Relaxed surfaces of Co2TiAl (Fm-3m)

Miller indices refer to the conventional cell with roughly a = 5.8 Å. A slab's termination, or an adsorbate's site, needn't be the most stable one. Unless it was free, the lattice is the bulk crystal's, which may come from another functional.

A (110) slab (4 Al, 8 Co and 4 Ti atoms), relaxed in RPBE:
16
Lattice="4.1879 0 0 0 5.8015 0 0 0 20.9818" pbc="T T F"
Al 0 2.901 7.262
Ti 0 0 7.382
Co 2.094 1.516 7.514
Co 2.094 4.286 7.514
Co 0 1.44 9.437
Ti 2.094 2.901 9.437
Co 0 4.361 9.437
Al 2.094 0 9.451
Ti 0 0 11.545
Co 2.094 1.461 11.545
Al 0 2.901 11.531
Co 2.094 4.341 11.545
Co 0 1.385 13.468
Co 0 4.416 13.468
Ti 2.094 2.901 13.6
Al 2.094 0 13.72

A (110) slab with H added as an adsorbate (8 Al, 16 Co, 1 H and 8 Ti atoms), relaxed in RPBE with the first 16 atoms held:
33
Lattice="4.1879 5.8015 0 -4.1879 5.8015 0 0 0 20.9818" pbc="T T F"
Al 0 2.9 6.015
Al 0 8.702 6.015
Ti 0 0 6.134
Ti 0 5.801 6.134
Co -2.094 4.285 6.264
Co 2.094 4.285 6.264
Co -2.094 7.319 6.264
Co 2.094 7.319 6.264
Co 0 1.44 8.19
Ti -2.094 2.901 8.185
Ti 2.094 2.901 8.185
Co 0 4.362 8.19
Al -2.094 5.802 8.199
Al 2.094 5.802 8.199
Co 0 7.242 8.19
Co 0 10.163 8.19
Al 0 2.9 10.268
Co -2.086 4.342 10.299
Co 2.086 4.342 10.3
Ti 0 5.809 10.291
Co -2.101 7.262 10.3
Co 2.101 7.261 10.3
Al 0.001 8.702 10.28
Ti 0 11.595 10.292
Co 0 7.189 12.216
Co -0.001 10.215 12.216
Co -0.001 1.428 12.252
Co -0.001 4.377 12.252
Ti -2.076 8.702 12.37
Ti 2.075 8.702 12.372
Al -2.096 5.802 12.467
Al 2.095 5.801 12.467
H 0.022 2.903 13.191
